Relaxed surfaces of AgCd2AlSe4 (I-42m)

Miller indices refer to the conventional cell with roughly a = 6.1 Å, c = 11.8 Å. A slab's termination, or an adsorbate's site, needn't be the most stable one. Unless it was free, the lattice is the bulk crystal's, which may come from another functional.

A (001) slab with Cd4Se10 beyond the crystal's formula (2 Ag, 2 Al, 8 Cd and 18 Se atoms), relaxed in r2SCAN+rVV10:
30
Lattice="6.0522 0 0 0 12.1044 0 0 0 28.5579" pbc="T T F"
Se 0.096 6.048 8.684
Se 0.982 0.798 9.894
Se 4.791 4.588 9.939
Se 1.453 7.51 9.937
Se 5.245 11.296 9.901
Cd 3.113 0.005 11.394
Cd 0.169 2.852 11.402
Cd 3.122 6.05 11.377
Cd 0.024 9.242 11.401
Se 1.699 4.411 12.904
Se 4.544 7.689 12.905
Se 4.481 1.628 12.966
Se 1.758 10.474 12.965
Ag 0.096 0 14.279
Al 3.122 3.072 14.28
Ag 0.099 6.052 14.279
Al 3.122 9.033 14.278
Se 1.758 1.631 15.593
Se 4.481 10.477 15.592
Se 4.544 4.415 15.653
Se 1.699 7.694 15.654
Cd 0.024 2.862 17.157
Cd 3.122 6.054 17.181
Cd 0.169 9.252 17.155
Cd 3.113 12.099 17.164
Se 1.453 4.594 18.621
Se 4.791 7.516 18.618
Se 5.245 0.808 18.656
Se 0.982 11.306 18.664
Se 0.096 6.056 19.873

A (001) slab with AgAlSe6 beyond the crystal's formula (4 Ag, 4 Al, 6 Cd and 18 Se atoms), relaxed in r2SCAN+rVV10:
32
Lattice="6.0522 0 0 0 12.1044 0 0 0 28.9548" pbc="T T F"
Se 2.956 0.017 9.101
Se 1.328 4.154 10.114
Se 4.5 7.978 10.055
Cd 2.904 6.074 10.242
Se 1.589 10.623 10.324
Se 4.258 1.529 10.375
Ag 5.854 6.043 11.353
Al 2.736 2.946 11.61
Al 3.1 9.192 11.56
Ag 6.015 0.06 11.703
Se 1.577 7.679 12.736
Se 4.261 4.385 12.853
Se 4.408 10.53 13.025
Se 1.479 1.647 13.15
Cd 2.812 5.995 14.391
Cd 0.003 9.024 14.397
Cd 3.029 0.054 14.557
Cd 5.838 3.083 14.564
Se 4.505 7.431 15.805
Se 1.382 10.652 15.93
Se 1.235 4.693 16.102
Se 4.604 1.399 16.219
Al 5.762 6.132 17.344
Ag 2.989 9.018 17.252
Al 0.074 11.991 17.394
Ag 2.828 3.035 17.602
Se 1.232 7.549 18.58
Se 4.615 10.559 18.631
Cd 5.93 3.004 18.713
Se 4.354 4.924 18.841
Se 1.474 1.1 18.9
Se 5.982 9.061 19.854

A (001) slab with Cd2Se4 beyond the crystal's formula (1 Ag, 1 Al, 4 Cd and 8 Se atoms), relaxed in r2SCAN+rVV10:
14
Lattice="6.0522 0 0 0 6.0522 0 0 0 23.2122" pbc="T T F"
Se 5.201 0.851 7.284
Se 0.851 5.201 7.284
Cd 3.026 0 8.706
Cd 0 3.026 8.706
Se 1.643 1.643 10.259
Se 4.409 4.409 10.259
Ag 0 0 11.606
Al 3.026 3.026 11.606
Se 4.409 1.643 12.953
Se 1.643 4.409 12.953
Cd 3.026 0 14.506
Cd 0 3.026 14.506
Se 0.851 0.851 15.928
Se 5.201 5.201 15.928

A (001) slab (2 Ag, 2 Al, 4 Cd and 8 Se atoms), relaxed in r2SCAN+rVV10:
16
Lattice="6.0522 0 0 0 6.0522 0 0 0 25.8851" pbc="T T F"
Se 1.906 1.46 8.642
Cd 0 3.026 8.641
Se 4.147 4.592 8.642
Ag 0 0 9.886
Al 3.026 3.026 10.078
Se 4.516 1.673 11.407
Se 1.537 4.38 11.407
Cd 3.026 0 12.789
Cd 0 3.026 13.096
Se 1.489 1.353 14.478
Se 4.563 4.699 14.478
Al 0 0 15.807
Ag 3.026 3.026 15.999
Cd 3.026 0 17.244
Se 4.932 1.566 17.243
Se 1.121 4.487 17.243

A (001) slab with Cd2Se4 beyond the crystal's formula (4 Ag, 4 Al, 10 Cd and 20 Se atoms), relaxed in r2SCAN+rVV10:
38
Lattice="6.0522 0 0 0 12.1044 0 0 0 28.9548" pbc="T T F"
Se 0.816 0.858 7.365
Se 5.241 11.207 7.373
Cd 3.028 12.088 8.637
Cd 0.328 2.505 9.414
Cd 5.732 9.593 9.449
Se 1.766 4.492 10.032
Se 4.277 7.619 10.071
Se 4.235 1.532 10.415
Se 1.828 10.566 10.443
Ag 0.008 6.053 11.293
Al 2.937 3.178 11.616
Al 3.115 8.927 11.668
Ag 6.046 12.102 11.673
Se 4.46 4.51 12.875
Se 1.559 7.607 12.908
Se 1.581 1.715 12.967
Se 4.496 10.384 13.007
Cd 3.101 0.062 14.369
Cd 2.946 5.99 14.449
Cd 5.972 3.088 14.505
Cd 0.075 9.017 14.586
Se 1.47 10.798 15.948
Se 4.585 1.471 16.046
Se 4.607 7.363 15.987
Se 1.434 4.568 16.079
Al 0.089 0.151 17.287
Al 5.963 5.9 17.339
Ag 3.02 9.08 17.282
Ag 3.034 3.025 17.662
Se 1.209 7.546 18.54
Se 4.854 10.617 18.511
Se 1.251 1.459 18.883
Se 4.793 4.587 18.923
Cd 3.354 6.573 19.541
Cd 2.706 11.589 19.506
Cd 0.002 9.095 20.318
Se 3.842 8.22 21.589
Se 2.215 9.975 21.581

A (001) slab with Ag2Cd2Se4 beyond the crystal's formula (6 Ag, 4 Al, 10 Cd and 20 Se atoms), relaxed in r2SCAN+rVV10:
40
Lattice="6.0522 0 0 0 12.1044 0 0 0 31.6276" pbc="T T F"
Se 1.708 1.798 8.532
Se 4.352 10.301 8.534
Ag 0.004 12.101 8.563
Cd 3.032 -0.001 9.853
Cd 0.53 2.746 10.591
Cd 5.525 9.355 10.597
Se 1.545 4.914 11.535
Se 4.493 7.194 11.54
Se 4.611 1.386 11.701
Se 1.445 10.721 11.7
Ag 2.982 3.164 12.819
Ag 3.062 8.942 12.834
Al 6.044 6.05 12.905
Al 0.003 0.001 13.02
Se 1.433 1.463 14.273
Se 4.663 4.621 14.289
Se 1.371 7.481 14.286
Se 4.629 10.642 14.27
Cd 3.018 6.054 15.758
Cd 3.031 12.103 15.775
Cd 0.005 3.028 15.852
Cd 6.044 9.077 15.87
Se 4.397 7.65 17.342
Se 1.637 10.509 17.339
Se 4.459 1.563 17.355
Se 1.603 4.488 17.358
Al 3.029 3.025 18.607
Al 3.018 9.08 18.723
Ag 0.036 6.189 18.794
Ag 6.008 11.966 18.809
Se 1.585 1.64 19.926
Se 4.471 4.409 19.928
Se 1.467 7.936 20.087
Se 4.571 10.216 20.093
Cd 3.556 0.28 21.037
Cd 2.499 5.775 21.031
Cd 0.006 3.027 21.774
Se 4.734 1.228 23.095
Ag 3.03 3.029 23.064
Se 1.326 4.829 23.093

A (001) slab with Ag4Cd4Se10 beyond the crystal's formula (6 Ag, 2 Al, 8 Cd and 18 Se atoms), relaxed in r2SCAN+rVV10:
34
Lattice="6.0522 0 0 0 12.1044 0 0 0 28.5579" pbc="T T F"
Se 0.456 5.833 8.881
Ag 2.331 3.867 9.285
Se 1.487 1.491 9.524
Se 4.78 10.744 9.535
Ag 3.029 9.007 9.672
Se 4.777 4.586 10.014
Se 1.335 7.371 10.483
Cd 3.149 0.123 10.976
Cd 0.175 2.636 11.402
Cd 5.8 9.503 11.512
Cd 3.328 6.04 11.748
Se 1.825 10.552 12.782
Se 4.484 1.436 12.922
Se 1.725 4.281 12.902
Se 4.647 7.773 13.162
Al 3.112 2.887 14.249
Ag 0.275 0 14.279
Ag 0.362 6.052 14.279
Al 3.112 9.218 14.309
Se 4.647 4.331 15.396
Se 4.484 10.668 15.636
Se 1.725 7.824 15.656
Se 1.825 1.552 15.776
Cd 3.328 6.064 16.81
Cd 5.8 2.601 17.046
Cd 0.175 9.469 17.156
Cd 3.149 11.981 17.582
Se 1.335 4.733 18.075
Se 4.777 7.518 18.544
Ag 3.029 3.097 18.886
Se 4.78 1.361 19.023
Se 1.487 10.613 19.034
Ag 2.331 8.237 19.273
Se 0.456 6.271 19.677

A (001) slab with Ag4Cd4Se8 beyond the crystal's formula (6 Ag, 2 Al, 8 Cd and 16 Se atoms), relaxed in r2SCAN+rVV10:
32
Lattice="6.0522 0 0 0 12.1044 0 0 0 28.5579" pbc="T T F"
Se 0.261 2.807 9.031
Se 1.694 0.863 9.128
Ag 4.094 1.638 9.071
Ag 2.715 9.121 9.558
Se 4.53 10.827 9.621
Se 1.014 7.288 9.65
Cd 5.807 9.099 11.082
Cd 2.87 11.915 11.341
Cd 5.905 2.87 11.565
Cd 2.354 6.547 11.648
Se 1.492 4.387 12.936
Se 4.308 7.691 12.926
Se 1.366 10.409 12.897
Se 4.185 1.533 12.964
Al 2.877 9.109 14.217
Ag 5.952 0 14.279
Al 2.877 2.995 14.341
Ag 5.929 6.052 14.279
Se 4.308 4.414 15.632
Se 1.492 7.718 15.621
Se 4.185 10.571 15.594
Se 1.366 1.696 15.661
Cd 2.354 5.557 16.91
Cd 5.905 9.235 16.993
Cd 2.87 0.189 17.217
Cd 5.807 3.005 17.476
Se 4.53 1.277 18.937
Se 1.014 4.816 18.908
Ag 2.715 2.984 19
Se 1.694 11.241 19.43
Se 0.261 9.297 19.527
Ag 4.094 10.466 19.486

A (001) slab with Ag4Cd4Se12 beyond the crystal's formula (6 Ag, 2 Al, 8 Cd and 20 Se atoms), relaxed in r2SCAN+rVV10:
36
Lattice="6.0522 0 0 0 12.1044 0 0 0 28.5579" pbc="T T F"
Se 5.965 1.893 8.24
Se 0.087 4.159 8.24
Ag 3.026 9.078 9.428
Se 1.283 7.325 9.524
Se 4.769 10.831 9.524
Se 1.241 1.284 10.17
Ag 3.026 3.026 10.211
Se 4.811 4.768 10.17
Cd 0 9.078 10.982
Cd 2.73 6.45 11.418
Cd 3.322 11.707 11.418
Cd 0 3.026 11.771
Se 4.52 7.749 12.846
Se 1.533 10.407 12.846
Se 4.306 1.532 13.024
Se 1.746 4.521 13.024
Al 3.026 9.078 14.166
Ag 0.102 0 14.279
Ag 5.95 6.052 14.279
Al 3.026 3.026 14.391
Se 1.746 7.584 15.533
Se 4.306 10.573 15.533
Se 1.533 1.697 15.712
Se 4.52 4.355 15.712
Cd 0 9.078 16.787
Cd 3.322 0.398 17.14
Cd 2.73 5.654 17.14
Cd 0 3.026 17.576
Ag 3.026 9.078 18.347
Se 4.811 7.336 18.388
Se 1.241 10.82 18.388
Se 4.769 1.273 19.034
Se 1.283 4.779 19.034
Ag 3.026 3.026 19.129
Se 0.087 7.945 20.317
Se 5.965 10.212 20.317
